Relaxed structures from a DFT study of these cases:
- the reaction Hf(CH3)* + Cl* + CH4(g) → Hf(CH3)2* + HCl(g) at a top Hf atom (originally bonded to 4 O and 3 Cl) on chlorinated monoclinic HfO2(-111), with 9.2 Cl per nm²
- a top Hf atom (originally bonded to 4 O and 3 Cl) carrying 2 CH3 (the surface has 2 Cl fewer) on chlorinated monoclinic HfO2(-111), with 9.2 Cl per nm²
- a top Hf atom (originally bonded to 4 O and 3 Cl) carrying 1 CH3 (the surface has 1 Cl fewer) on chlorinated monoclinic HfO2(-111), with 9.2 Cl per nm²
- the reaction Hf* + 4 Cl* + 2 CH4(g) → Hf vacancy + HfCl2(CH3)2(g) + 2 HCl(g) at a top Hf atom (originally bonded to 4 O and 3 Cl) on chlorinated monoclinic HfO2(-111), with 9.2 Cl per nm²
- the reaction Hf* + 4 Cl* → Hf vacancy + HfCl4(g) at a top Hf atom (originally bonded to 4 O and 3 Cl) on chlorinated monoclinic HfO2(-111), with 9.2 Cl per nm²
- the reaction Hf(CH3)2* + 2 Cl* → Hf vacancy + HfCl2(CH3)2(g) at a top Hf atom (originally bonded to 4 O and 3 Cl) on chlorinated monoclinic HfO2(-111), with 9.2 Cl per nm²

They can include metastable forms and reference structures, such as a clean host or a free molecule. Learned potentials proposed many of the starting structures, and made any amorphous part.

A slab (2 C, 22 Cl, 6 H, 36 Hf and 60 O atoms), relaxed in r2SCAN+rVV10 with the first 42 atoms held:
126
Lattice="11.8704 0 0 -4.9449 11.0328 0 0 0 30" pbc="T T F"
Cl 4.511 2.11 6
Cl -1.092 5.788 6.001
Cl 5.171 9.465 6
Cl -0.351 2.509 6.469
Cl 5.913 6.187 6.468
Cl 0.31 9.863 6.469
Cl 7.944 3.608 6.684
Cl 2.34 7.286 6.684
Cl -3.265 10.963 6.684
Cl 7.888 0.628 6.99
Cl 2.283 4.305 6.99
Cl -3.322 7.982 6.99
O 10.39 0.469 8.192
Hf 9.594 2.335 8.177
O 4.785 4.146 8.191
Hf 3.989 6.012 8.177
O -0.821 7.824 8.192
Hf -1.616 9.69 8.177
Hf 3.752 2.41 8.281
Hf -1.853 6.087 8.281
Hf 4.413 9.765 8.281
O 4.139 0.48 8.472
O -1.466 4.158 8.473
O 4.799 7.835 8.473
Hf 6.124 0.074 8.667
Hf 0.519 3.752 8.666
Hf 6.784 7.429 8.666
O 1.78 2.051 8.759
O 8.045 5.729 8.76
O 2.44 9.406 8.759
Hf 0.452 0.42 8.874
Hf 6.717 4.098 8.874
Hf 1.112 7.775 8.874
O 5.896 2.092 9.122
O 0.29 5.77 9.121
O 6.556 9.447 9.121
O -0.585 2.196 9.509
O 5.681 5.873 9.509
O 0.076 9.551 9.509
O 8.383 2.891 9.671
O 2.777 6.569 9.671
O -2.828 10.246 9.671
O 3.757 2.921 10.394
O -1.842 6.596 10.393
O 4.424 10.285 10.39
O 6.624 0.192 10.747
O 7.292 7.549 10.743
O 1.02 3.869 10.751
O 0.229 0.29 10.987
O 6.496 3.963 10.987
O 0.887 7.645 10.985
Hf 5.438 2.031 11.278
Hf -0.156 5.71 11.289
Hf 6.098 9.38 11.286
O 4.849 7.764 11.414
O 4.19 0.408 11.45
O -1.413 4.089 11.454
Hf -0.275 2.317 11.624
Hf 5.991 5.993 11.615
Hf 0.384 9.67 11.624
Hf 8.527 3.486 11.678
Hf 2.924 7.152 11.66
Hf -2.685 10.833 11.667
O 9.673 1.691 11.844
O 4.07 5.36 11.822
O -1.541 9.046 11.834
Hf 8.431 0.059 11.979
Hf 2.817 3.747 11.991
Hf -2.787 7.411 11.98
O 1.75 1.823 12.304
O 8.012 5.501 12.306
O 2.414 9.177 12.289
O 7.238 1.905 12.52
O 1.644 5.593 12.518
O -3.973 9.27 12.516
O 4.495 2.826 12.887
O -1.105 6.52 12.891
O 5.147 10.168 12.898
O -0.127 2.909 13.647
O 6.127 6.613 13.597
O 0.54 10.262 13.644
O 3.282 7.273 13.717
O 8.839 3.591 13.762
O -2.368 10.947 13.756
O -3.239 7.368 14.144
O 2.385 3.688 14.166
O 3.047 11.025 14.151
Hf 1.537 1.685 14.419
Hf 7.749 5.401 14.441
Hf 2.228 9.022 14.398
O 0.198 0.054 14.53
O 6.475 3.728 14.522
O 0.888 7.422 14.519
Hf 7.741 2.024 14.561
Hf 2.193 5.74 14.609
Hf -3.479 9.382 14.57
O 9.72 1.619 14.834
O 4.172 5.267 14.804
O -1.492 8.973 14.812
Hf 4.505 3.337 14.965
Hf -1.103 7.039 14.972
Hf 5.143 10.71 15.004
Hf -1.371 3.459 15.131
O -2.175 5.32 15.131
Hf -0.697 10.793 15.135
O 3.443 1.62 15.156
Hf 4.925 7.093 15.153
O 4.094 8.965 15.213
Cl 6 1.439 16.244
Cl 0.381 5.173 16.253
Cl 6.659 8.787 16.27
C 6.612 5.904 16.481
Cl 0.325 2.197 16.609
Cl 0.979 9.521 16.612
C 3.021 6.818 16.673
Cl 8.599 3.251 16.836
H 6.515 4.855 16.764
Cl -2.622 10.595 16.821
H 7.583 6.255 16.872
H 2.279 7.529 17.03
H 2.831 5.864 17.175
H 5.93 6.384 17.203
H 3.928 7.165 17.215
Cl 3.942 3.654 17.333
Cl -1.817 7.344 17.293
Cl 4.509 11.024 17.325

A slab (2 C, 22 Cl, 6 H, 36 Hf and 60 O atoms), relaxed in r2SCAN+rVV10 with the first 42 atoms held:
126
Lattice="11.8704 0 0 -4.9449 11.0328 0 0 0 30" pbc="T T F"
Cl 4.511 2.11 6
Cl -1.092 5.788 6.001
Cl 5.171 9.465 6
Cl -0.351 2.509 6.469
Cl 5.913 6.187 6.468
Cl 0.31 9.863 6.469
Cl 7.944 3.608 6.684
Cl 2.34 7.286 6.684
Cl -3.265 10.963 6.684
Cl 7.888 0.628 6.99
Cl 2.283 4.305 6.99
Cl -3.322 7.982 6.99
O 10.39 0.469 8.192
Hf 9.594 2.335 8.177
O 4.785 4.146 8.191
Hf 3.989 6.012 8.177
O -0.821 7.824 8.192
Hf -1.616 9.69 8.177
Hf 3.752 2.41 8.281
Hf -1.853 6.087 8.281
Hf 4.413 9.765 8.281
O 4.139 0.48 8.472
O -1.466 4.158 8.473
O 4.799 7.835 8.473
Hf 6.124 0.074 8.667
Hf 0.519 3.752 8.666
Hf 6.784 7.429 8.666
O 1.78 2.051 8.759
O 8.045 5.729 8.76
O 2.44 9.406 8.759
Hf 0.452 0.42 8.874
Hf 6.717 4.098 8.874
Hf 1.112 7.775 8.874
O 5.896 2.092 9.122
O 0.29 5.77 9.121
O 6.556 9.447 9.121
O -0.585 2.196 9.509
O 5.681 5.873 9.509
O 0.076 9.551 9.509
O 8.383 2.891 9.671
O 2.777 6.569 9.671
O -2.828 10.246 9.671
O 3.757 2.921 10.394
O -1.843 6.596 10.394
O 4.425 10.285 10.39
O 6.624 0.192 10.747
O 7.292 7.549 10.744
O 1.02 3.869 10.751
O 0.229 0.29 10.987
O 6.496 3.963 10.987
O 0.887 7.645 10.985
Hf 5.438 2.031 11.277
Hf -0.156 5.71 11.289
Hf 6.099 9.381 11.286
O 4.19 0.407 11.45
O 4.85 7.764 11.414
O -1.413 4.089 11.454
Hf -0.275 2.317 11.624
Hf 5.991 5.993 11.615
Hf 0.384 9.67 11.624
Hf 8.527 3.486 11.678
Hf 2.924 7.152 11.66
Hf -2.685 10.833 11.667
O 9.673 1.691 11.844
O 4.07 5.36 11.822
O -1.541 9.046 11.834
Hf 8.431 0.059 11.979
Hf 2.817 3.747 11.991
Hf -2.787 7.411 11.981
O 1.75 1.823 12.304
O 8.012 5.501 12.306
O 2.414 9.178 12.289
O 7.238 1.905 12.52
O 1.644 5.593 12.519
O -3.973 9.27 12.517
O 4.495 2.826 12.887
O -1.105 6.52 12.891
O 5.147 10.169 12.898
O -0.127 2.909 13.647
O 6.126 6.611 13.598
O 0.54 10.262 13.644
O 3.282 7.273 13.717
O 8.839 3.591 13.761
O -2.368 10.947 13.756
O -3.239 7.368 14.145
O 2.384 3.688 14.165
O 3.047 11.025 14.151
Hf 1.536 1.685 14.419
Hf 7.748 5.4 14.442
Hf 2.228 9.023 14.398
O 0.197 0.054 14.53
O 6.475 3.728 14.522
O 0.888 7.422 14.518
Hf 7.741 2.024 14.561
Hf 2.192 5.74 14.607
Hf -3.479 9.382 14.57
O 9.72 1.619 14.835
O 4.171 5.267 14.804
O -1.491 8.973 14.812
Hf 4.504 3.337 14.965
Hf -1.103 7.04 14.972
Hf 5.143 10.71 15.003
Hf -1.37 3.459 15.13
O -2.175 5.32 15.13
Hf -0.697 10.793 15.134
O 3.443 1.62 15.155
Hf 4.924 7.092 15.155
O 4.095 8.966 15.212
Cl 6 1.439 16.243
Cl 0.382 5.174 16.253
Cl 6.659 8.787 16.27
C 6.608 5.902 16.483
Cl 0.325 2.198 16.609
Cl 0.98 9.521 16.612
C 3.022 6.819 16.674
Cl 8.597 3.253 16.835
H 6.503 4.855 16.77
Cl -2.622 10.595 16.821
H 7.58 6.249 16.877
H 2.269 7.52 17.027
H 2.843 5.863 17.176
H 5.927 6.391 17.201
H 3.922 7.183 17.217
Cl 3.94 3.651 17.333
Cl -1.817 7.344 17.293
Cl 4.51 11.024 17.325

A slab (2 C, 22 Cl, 6 H, 36 Hf and 60 O atoms), relaxed in r2SCAN+rVV10 with the first 42 atoms held:
126
Lattice="11.8704 0 0 -4.9449 11.0328 0 0 0 30" pbc="T T F"
Cl 4.511 2.11 6
Cl -1.092 5.788 6.001
Cl 5.171 9.465 6
Cl -0.351 2.509 6.469
Cl 5.913 6.187 6.468
Cl 0.31 9.863 6.469
Cl 7.944 3.608 6.684
Cl 2.34 7.286 6.684
Cl -3.265 10.963 6.684
Cl 7.888 0.628 6.99
Cl 2.283 4.305 6.99
Cl -3.322 7.982 6.99
O 10.39 0.469 8.192
Hf 9.594 2.335 8.177
O 4.785 4.146 8.191
Hf 3.989 6.012 8.177
O -0.821 7.824 8.192
Hf -1.616 9.69 8.177
Hf 3.752 2.41 8.281
Hf -1.853 6.087 8.281
Hf 4.413 9.765 8.281
O 4.139 0.48 8.472
O -1.466 4.158 8.473
O 4.799 7.835 8.473
Hf 6.124 0.074 8.667
Hf 0.519 3.752 8.666
Hf 6.784 7.429 8.666
O 1.78 2.051 8.759
O 8.045 5.729 8.76
O 2.44 9.406 8.759
Hf 0.452 0.42 8.874
Hf 6.717 4.098 8.874
Hf 1.112 7.775 8.874
O 5.896 2.092 9.122
O 0.29 5.77 9.121
O 6.556 9.447 9.121
O -0.585 2.196 9.509
O 5.681 5.873 9.509
O 0.076 9.551 9.509
O 8.383 2.891 9.671
O 2.777 6.569 9.671
O -2.828 10.246 9.671
O 3.757 2.921 10.394
O -1.843 6.596 10.394
O 4.425 10.285 10.39
O 6.624 0.192 10.748
O 7.292 7.549 10.744
O 1.02 3.869 10.751
O 0.229 0.29 10.988
O 6.496 3.963 10.987
O 0.886 7.645 10.985
Hf 5.438 2.031 11.277
Hf -0.156 5.71 11.289
Hf 6.098 9.381 11.286
O 4.19 0.407 11.45
O 4.849 7.764 11.414
O -1.413 4.089 11.454
Hf -0.275 2.317 11.624
Hf 5.991 5.993 11.615
Hf 0.384 9.67 11.624
Hf 8.527 3.486 11.678
Hf 2.924 7.152 11.66
Hf -2.685 10.833 11.666
O 9.673 1.691 11.844
O 4.07 5.36 11.823
O -1.541 9.045 11.835
Hf 8.431 0.059 11.978
Hf 2.817 3.747 11.991
Hf -2.787 7.411 11.981
O 1.75 1.823 12.304
O 8.011 5.501 12.307
O 2.414 9.177 12.288
O 7.238 1.906 12.519
O 1.644 5.593 12.518
O -3.973 9.27 12.517
O 4.496 2.826 12.887
O -1.106 6.518 12.89
O 5.148 10.17 12.897
O -0.127 2.909 13.647
O 6.126 6.612 13.598
O 0.54 10.262 13.644
O 3.283 7.273 13.717
O 8.839 3.592 13.762
O -2.368 10.947 13.756
O -3.239 7.368 14.145
O 3.047 11.026 14.15
O 2.385 3.688 14.165
Hf 1.537 1.685 14.418
Hf 7.748 5.401 14.443
Hf 2.228 9.023 14.397
O 0.198 0.054 14.53
O 6.475 3.728 14.523
O 0.887 7.423 14.515
Hf 7.741 2.024 14.56
Hf 2.192 5.74 14.607
Hf -3.479 9.382 14.57
O 9.72 1.619 14.835
O 4.171 5.267 14.807
O -1.491 8.973 14.812
Hf 4.504 3.337 14.965
Hf -1.103 7.04 14.972
Hf 5.144 10.711 15.003
Hf -1.37 3.46 15.131
O -2.175 5.321 15.133
Hf -0.697 10.793 15.135
O 3.443 1.62 15.155
Hf 4.924 7.093 15.154
O 4.095 8.967 15.208
Cl 6.001 1.439 16.243
Cl 0.385 5.172 16.253
Cl 6.658 8.786 16.27
C 6.61 5.903 16.484
Cl 0.325 2.197 16.609
Cl 0.984 9.521 16.611
C 3.017 6.819 16.675
Cl 8.599 3.251 16.836
H 6.517 4.854 16.769
Cl -2.622 10.595 16.821
H 7.572 6.261 16.889
H 2.236 7.489 17.029
H 2.879 5.859 17.182
H 5.911 6.378 17.196
H 3.901 7.233 17.207
Cl 3.944 3.647 17.335
Cl -1.807 7.345 17.295
Cl 4.51 11.022 17.325

A slab (2 C, 22 Cl, 6 H, 36 Hf and 60 O atoms), relaxed in r2SCAN+rVV10 with the first 42 atoms held:
126
Lattice="11.8704 0 0 -4.9449 11.0328 0 0 0 30" pbc="T T F"
Cl 4.511 2.11 6
Cl -1.092 5.788 6.001
Cl 5.171 9.465 6
Cl -0.351 2.509 6.469
Cl 5.913 6.187 6.468
Cl 0.31 9.863 6.469
Cl 7.944 3.608 6.684
Cl 2.34 7.286 6.684
Cl -3.265 10.963 6.684
Cl 7.888 0.628 6.99
Cl 2.283 4.305 6.99
Cl -3.322 7.982 6.99
O 10.39 0.469 8.192
Hf 9.594 2.335 8.177
O 4.785 4.146 8.191
Hf 3.989 6.012 8.177
O -0.821 7.824 8.192
Hf -1.616 9.69 8.177
Hf 3.752 2.41 8.281
Hf -1.853 6.087 8.281
Hf 4.413 9.765 8.281
O 4.139 0.48 8.472
O -1.466 4.158 8.473
O 4.799 7.835 8.473
Hf 6.124 0.074 8.667
Hf 0.519 3.752 8.666
Hf 6.784 7.429 8.666
O 1.78 2.051 8.759
O 8.045 5.729 8.76
O 2.44 9.406 8.759
Hf 0.452 0.42 8.874
Hf 6.717 4.098 8.874
Hf 1.112 7.775 8.874
O 5.896 2.092 9.122
O 0.29 5.77 9.121
O 6.556 9.447 9.121
O -0.585 2.196 9.509
O 5.681 5.873 9.509
O 0.076 9.551 9.509
O 8.383 2.891 9.671
O 2.777 6.569 9.671
O -2.828 10.246 9.671
O 3.759 2.921 10.389
O -1.843 6.596 10.395
O 4.42 10.285 10.385
O 7.291 7.548 10.739
O 6.619 0.189 10.75
O 1.02 3.871 10.75
O 0.232 0.29 10.989
O 6.494 3.961 10.983
O 0.889 7.645 10.988
Hf 5.436 2.029 11.281
Hf -0.163 5.711 11.287
Hf 6.097 9.382 11.277
O 4.848 7.767 11.418
O 4.187 0.407 11.463
O -1.412 4.088 11.453
Hf -0.272 2.317 11.625
Hf 5.994 5.987 11.6
Hf 0.384 9.667 11.629
Hf 8.528 3.481 11.675
Hf 2.925 7.16 11.668
Hf -2.687 10.827 11.679
O 9.674 1.692 11.838
O 4.068 5.368 11.829
O -1.544 9.043 11.834
Hf 8.427 0.061 11.977
Hf 2.824 3.745 11.982
Hf -2.79 7.413 11.985
O 1.757 1.824 12.305
O 8.017 5.494 12.294
O 2.414 9.179 12.299
O 7.236 1.907 12.519
O 1.641 5.591 12.523
O -3.987 9.259 12.524
O 4.5 2.841 12.882
O -1.109 6.519 12.892
O 5.155 10.193 12.878
O -0.12 2.913 13.646
O 6.148 6.615 13.571
O 3.271 7.277 13.744
O 0.526 10.239 13.653
O 8.838 3.589 13.76
O -2.395 10.929 13.767
O -3.246 7.353 14.141
O 3.038 11.027 14.146
O 2.397 3.698 14.159
Hf 1.546 1.683 14.417
Hf 7.768 5.392 14.427
Hf 2.227 9.028 14.422
O 0.198 0.072 14.518
O 6.471 3.738 14.525
O 0.88 7.418 14.504
Hf 7.735 2.022 14.566
Hf 2.175 5.726 14.579
Hf -3.556 9.36 14.592
O 9.715 1.62 14.827
O 4.169 5.321 14.844
O -1.544 8.966 14.841
Hf 4.498 3.369 14.977
Hf -1.107 7.045 14.976
Hf 5.167 10.711 14.971
O 3.454 1.627 15.129
Hf -1.367 3.456 15.13
O -2.172 5.317 15.136
Hf 5.02 7.148 15.119
O 4.148 8.986 15.146
Hf -0.721 10.779 15.133
Cl 5.991 1.437 16.242
Cl 0.383 5.166 16.244
C 6.69 8.807 16.227
C 6.629 5.937 16.466
Cl 0.324 2.196 16.607
H 7.634 8.372 16.613
Cl 0.953 9.502 16.61
H 6.626 4.866 16.684
H 6.667 9.791 16.721
Cl 8.602 3.237 16.839
Cl 3.014 6.957 16.804
Cl -2.638 10.626 16.833
H 5.964 8.312 16.886
H 7.514 6.35 16.967
H 5.799 6.246 17.132
Cl 3.91 3.688 17.314
Cl -1.838 7.328 17.307
Cl 4.527 10.998 17.308

A slab (2 C, 22 Cl, 6 H, 36 Hf and 60 O atoms), relaxed in r2SCAN+rVV10 with the first 42 atoms held:
126
Lattice="11.8704 0 0 -4.9449 11.0328 0 0 0 30" pbc="T T F"
Cl 4.511 2.11 6
Cl -1.092 5.788 6.001
Cl 5.171 9.465 6
Cl -0.351 2.509 6.469
Cl 5.913 6.187 6.468
Cl 0.31 9.863 6.469
Cl 7.944 3.608 6.684
Cl 2.34 7.286 6.684
Cl -3.265 10.963 6.684
Cl 7.888 0.628 6.99
Cl 2.283 4.305 6.99
Cl -3.322 7.982 6.99
O 10.39 0.469 8.192
Hf 9.594 2.335 8.177
O 4.785 4.146 8.191
Hf 3.989 6.012 8.177
O -0.821 7.824 8.192
Hf -1.616 9.69 8.177
Hf 3.752 2.41 8.281
Hf -1.853 6.087 8.281
Hf 4.413 9.765 8.281
O 4.139 0.48 8.472
O -1.466 4.158 8.473
O 4.799 7.835 8.473
Hf 6.124 0.074 8.667
Hf 0.519 3.752 8.666
Hf 6.784 7.429 8.666
O 1.78 2.051 8.759
O 8.045 5.729 8.76
O 2.44 9.406 8.759
Hf 0.452 0.42 8.874
Hf 6.717 4.098 8.874
Hf 1.112 7.775 8.874
O 5.896 2.092 9.122
O 0.29 5.77 9.121
O 6.556 9.447 9.121
O -0.585 2.196 9.509
O 5.681 5.873 9.509
O 0.076 9.551 9.509
O 8.383 2.891 9.671
O 2.777 6.569 9.671
O -2.828 10.246 9.671
O 3.772 2.922 10.349
O -1.879 6.588 10.418
O 4.449 10.29 10.386
O 6.626 0.193 10.735
O 0.987 3.861 10.726
O 7.288 7.54 10.76
O 0.231 0.273 10.999
O 6.5 3.987 10.963
O 0.881 7.646 10.998
Hf 5.47 2.006 11.23
Hf -0.192 5.703 11.265
Hf 6.11 9.379 11.28
O 4.845 7.764 11.396
O 4.212 0.404 11.483
O -1.413 4.086 11.53
Hf 5.966 5.975 11.558
Hf 0.401 9.65 11.65
Hf -0.277 2.299 11.656
Hf 8.516 3.478 11.72
Hf 2.913 7.193 11.716
Hf -2.673 10.812 11.684
O 4.056 5.373 11.84
O -1.546 9.028 11.814
Hf 8.393 0.099 11.946
O 9.669 1.701 11.866
Hf 2.783 3.769 11.895
Hf -2.798 7.435 12.027
O 1.784 1.823 12.253
O 2.475 9.206 12.267
O 7.946 5.503 12.393
O 7.237 1.987 12.455
O 1.564 5.567 12.456
O -3.952 9.254 12.566
O 4.501 2.873 12.777
O -1.114 6.538 12.927
O 5.169 10.187 12.888
O 0.503 10.023 13.639
O -0.19 2.693 13.691
O 3.024 7.212 13.762
O -2.291 10.946 13.787
O 8.904 3.602 13.933
O 8.039 0.094 14.022
O 2.526 3.728 14.005
Cl 5.791 6.781 13.962
O -3.211 7.32 14.222
Hf 1.54 1.661 14.376
O 0.259 0.078 14.542
Hf 7.815 5.359 14.514
Hf 1.88 5.685 14.519
Hf 2.259 9.022 14.464
O 6.446 3.876 14.558
Hf 7.621 2.003 14.699
Hf 4.534 3.149 14.725
Hf -3.429 9.385 14.691
O 5.673 1.417 14.796
Hf 5.11 10.674 14.85
O 0.027 5.058 14.988
Hf -1.08 6.914 14.987
O 0.899 7.461 14.971
O -1.457 8.9 15
Hf -0.617 10.887 15.136
Hf -1.273 3.477 15.31
O 9.666 1.576 15.362
O 3.341 1.698 15.393
O 3.887 9.267 15.494
O 9.453 5.312 15.727
Cl 3.633 5.108 16.263
Cl 6.581 8.996 16.289
Cl 0.769 2.472 16.55
Cl 1.13 10.009 16.665
Cl 6.769 5.87 16.882
Cl -2.519 10.532 16.901
Cl 7.348 2.454 17.069
Cl -0.815 7.005 17.549
Cl -1.471 3.681 17.916
Hf 8.884 5.702 18.033
H -3.232 8.439 18.579
C -3.329 7.531 19.182
H 7.535 7.514 19.615
H 8.05 3.551 19.661
C 8.212 4.62 19.807
H -2.616 7.625 20.01
H 7.293 5.067 20.199
H 8.979 4.733 20.586

A slab (2 C, 22 Cl, 6 H, 36 Hf and 60 O atoms), relaxed in r2SCAN+rVV10 with the first 42 atoms held:
126
Lattice="11.8704 0 0 -4.9449 11.0328 0 0 0 30" pbc="T T F"
Cl 4.511 2.11 6
Cl -1.092 5.788 6.001
Cl 5.171 9.465 6
Cl -0.351 2.509 6.469
Cl 5.913 6.187 6.468
Cl 0.31 9.863 6.469
Cl 7.944 3.608 6.684
Cl 2.34 7.286 6.684
Cl -3.265 10.963 6.684
Cl 7.888 0.628 6.99
Cl 2.283 4.305 6.99
Cl -3.322 7.982 6.99
O 10.39 0.469 8.192
Hf 9.594 2.335 8.177
O 4.785 4.146 8.191
Hf 3.989 6.012 8.177
O -0.821 7.824 8.192
Hf -1.616 9.69 8.177
Hf 3.752 2.41 8.281
Hf -1.853 6.087 8.281
Hf 4.413 9.765 8.281
O 4.139 0.48 8.472
O -1.466 4.158 8.473
O 4.799 7.835 8.473
Hf 6.124 0.074 8.667
Hf 0.519 3.752 8.666
Hf 6.784 7.429 8.666
O 1.78 2.051 8.759
O 8.045 5.729 8.76
O 2.44 9.406 8.759
Hf 0.452 0.42 8.874
Hf 6.717 4.098 8.874
Hf 1.112 7.775 8.874
O 5.896 2.092 9.122
O 0.29 5.77 9.121
O 6.556 9.447 9.121
O -0.585 2.196 9.509
O 5.681 5.873 9.509
O 0.076 9.551 9.509
O 8.383 2.891 9.671
O 2.777 6.569 9.671
O -2.828 10.246 9.671
O 3.772 2.922 10.348
O -1.879 6.588 10.418
O 4.449 10.291 10.386
O 6.625 0.193 10.735
O 0.987 3.861 10.725
O 7.288 7.541 10.76
O 0.231 0.274 10.999
O 6.5 3.987 10.963
O 0.881 7.646 10.999
Hf 5.47 2.006 11.23
Hf -0.192 5.703 11.265
Hf 6.11 9.379 11.28
O 4.845 7.764 11.395
O 4.213 0.404 11.484
O -1.413 4.086 11.53
Hf 5.966 5.975 11.558
Hf 0.401 9.65 11.65
Hf -0.277 2.299 11.657
Hf 8.516 3.479 11.72
Hf 2.914 7.193 11.716
Hf -2.673 10.812 11.684
O 4.056 5.373 11.841
O -1.546 9.028 11.814
Hf 8.393 0.099 11.946
O 9.669 1.701 11.866
Hf 2.783 3.768 11.894
Hf -2.798 7.435 12.027
O 1.784 1.823 12.254
O 2.475 9.206 12.267
O 7.946 5.503 12.393
O 7.237 1.988 12.455
O 1.564 5.567 12.456
O -3.952 9.254 12.566
O 4.502 2.874 12.776
O -1.114 6.538 12.926
O 5.169 10.188 12.888
O 0.503 10.023 13.639
O -0.19 2.692 13.691
O 3.024 7.212 13.762
O -2.291 10.946 13.787
O 8.904 3.603 13.933
O 8.039 0.094 14.021
O 2.526 3.729 14.005
Cl 5.791 6.781 13.962
O -3.212 7.32 14.222
Hf 1.539 1.661 14.377
O 0.259 0.078 14.542
Hf 7.815 5.359 14.514
Hf 1.881 5.684 14.518
Hf 2.259 9.022 14.464
O 6.446 3.876 14.559
Hf 7.621 2.003 14.699
Hf 4.534 3.149 14.725
Hf -3.429 9.385 14.691
O 5.673 1.417 14.794
Hf 5.11 10.674 14.85
O 0.028 5.057 14.987
Hf -1.079 6.914 14.987
O 0.899 7.461 14.97
O -1.458 8.899 15.001
Hf -0.617 10.887 15.136
Hf -1.274 3.477 15.31
O 9.666 1.576 15.362
O 3.341 1.699 15.393
O 3.887 9.267 15.494
O 9.454 5.313 15.726
Cl 3.633 5.108 16.263
Cl 6.581 8.996 16.289
Cl 0.769 2.473 16.55
Cl 1.129 10.009 16.665
Cl 6.769 5.87 16.882
Cl -2.519 10.534 16.901
Cl 7.346 2.452 17.069
Cl -0.81 7.002 17.549
Cl -1.475 3.678 17.915
Hf 8.886 5.704 18.033
H -3.223 8.442 18.577
C -3.326 7.535 19.18
H 7.536 7.521 19.608
H 8.046 3.556 19.66
C 8.213 4.624 19.808
H -2.616 7.625 20.01
H 7.296 5.075 20.201
H 8.981 4.733 20.586

A slab (2 C, 22 Cl, 6 H, 36 Hf and 60 O atoms), relaxed in r2SCAN+rVV10 with the first 42 atoms held:
126
Lattice="11.8704 0 0 -4.9449 11.0328 0 0 0 30" pbc="T T F"
Cl 4.511 2.11 6
Cl -1.092 5.788 6.001
Cl 5.171 9.465 6
Cl -0.351 2.509 6.469
Cl 5.913 6.187 6.468
Cl 0.31 9.863 6.469
Cl 7.944 3.608 6.684
Cl 2.34 7.286 6.684
Cl -3.265 10.963 6.684
Cl 7.888 0.628 6.99
Cl 2.283 4.305 6.99
Cl -3.322 7.982 6.99
O 10.39 0.469 8.192
Hf 9.594 2.335 8.177
O 4.785 4.146 8.191
Hf 3.989 6.012 8.177
O -0.821 7.824 8.192
Hf -1.616 9.69 8.177
Hf 3.752 2.41 8.281
Hf -1.853 6.087 8.281
Hf 4.413 9.765 8.281
O 4.139 0.48 8.472
O -1.466 4.158 8.473
O 4.799 7.835 8.473
Hf 6.124 0.074 8.667
Hf 0.519 3.752 8.666
Hf 6.784 7.429 8.666
O 1.78 2.051 8.759
O 8.045 5.729 8.76
O 2.44 9.406 8.759
Hf 0.452 0.42 8.874
Hf 6.717 4.098 8.874
Hf 1.112 7.775 8.874
O 5.896 2.092 9.122
O 0.29 5.77 9.121
O 6.556 9.447 9.121
O -0.585 2.196 9.509
O 5.681 5.873 9.509
O 0.076 9.551 9.509
O 8.383 2.891 9.671
O 2.777 6.569 9.671
O -2.828 10.246 9.671
O 3.756 2.929 10.386
O -1.869 6.603 10.383
O 4.448 10.272 10.405
O 6.629 0.198 10.739
O 1.015 3.85 10.743
O 7.271 7.544 10.754
O 0.251 0.301 11.008
O 6.493 3.964 10.966
O 0.873 7.643 10.996
Hf 5.446 2.02 11.252
Hf -0.186 5.703 11.279
Hf 6.11 9.374 11.295
O 4.192 0.412 11.449
O -1.414 4.073 11.469
Hf 5.957 5.969 11.549
O 4.859 7.755 11.473
Hf -0.255 2.316 11.643
Hf 0.387 9.664 11.624
Hf 8.533 3.448 11.672
Hf 2.899 7.166 11.723
Hf -2.678 10.843 11.692
O 9.687 1.673 11.832
O 4.049 5.373 11.791
O -1.554 9.055 11.824
Hf 8.409 0.071 11.97
Hf 2.821 3.765 11.997
Hf -2.777 7.44 11.985
O 7.949 5.504 12.317
O 2.433 9.201 12.252
O 1.78 1.861 12.375
O 7.26 1.931 12.491
O 1.568 5.571 12.481
O -3.973 9.278 12.545
O 4.524 2.844 12.833
O -1.174 6.49 12.881
O 5.163 10.142 12.941
O 0.481 10.158 13.606
O -0.147 2.769 13.68
O 8.939 3.583 13.768
O 3.047 7.259 13.767
O -2.364 10.971 13.787
Cl 5.675 6.471 14.081
O -3.258 7.325 14.14
O 3.07 11.015 14.082
O 2.72 3.967 14.205
Hf 7.876 5.305 14.371
Hf 2.169 9.033 14.387
Hf 1.45 1.634 14.483
O 6.552 3.789 14.513
O 0.196 0.049 14.649
Hf 7.656 1.984 14.631
Hf 1.838 5.789 14.584
O 0.755 7.568 14.642
Hf -3.448 9.355 14.642
Hf 4.613 3.162 14.887
O -1.506 8.956 14.947
Hf 5.1 10.635 14.941
O 9.717 1.538 15.034
O 0.032 5.1 15.02
Hf -1.155 6.948 15.041
O 5.751 1.423 15.091
Hf -0.672 10.912 15.121
Hf -1.353 3.535 15.18
O 3.292 1.706 15.339
O 9.477 5.303 15.51
O 3.801 9.125 15.618
Cl 6.65 8.579 16.14
Cl 1.05 9.905 16.635
Cl 0.435 2.556 16.676
Cl 8.317 3.043 16.865
Cl 2.57 6.548 16.928
Cl -2.646 10.583 16.858
Cl 4.723 4.155 17.041
Cl -1.011 7.146 17.427
Hf 3.897 8.642 17.649
Cl 4.951 10.892 17.663
H 5.842 6.621 18.121
C 5.314 7.379 18.703
H 6.065 7.99 19.219
H 1.668 8.485 19.328
C 2.554 9.128 19.289
H 2.212 10.165 19.313
H 4.732 6.854 19.474
H 3.135 8.947 20.204

A molecule (2 C, 2 Cl, 6 H and 1 Hf atoms), relaxed in r2SCAN+rVV10:
11
pbc="F F F"
Hf -0.513 0.731 -0.053
Cl -1.844 1.125 -1.917
Cl -0.554 2.292 1.669
C 1.536 0.48 -0.707
H 1.605 -0.287 -1.487
H 1.955 1.405 -1.116
H 2.175 0.167 0.126
C -1.023 -1.209 0.761
H -2.06 -1.251 1.109
H -0.898 -1.993 0.004
H -0.378 -1.46 1.61
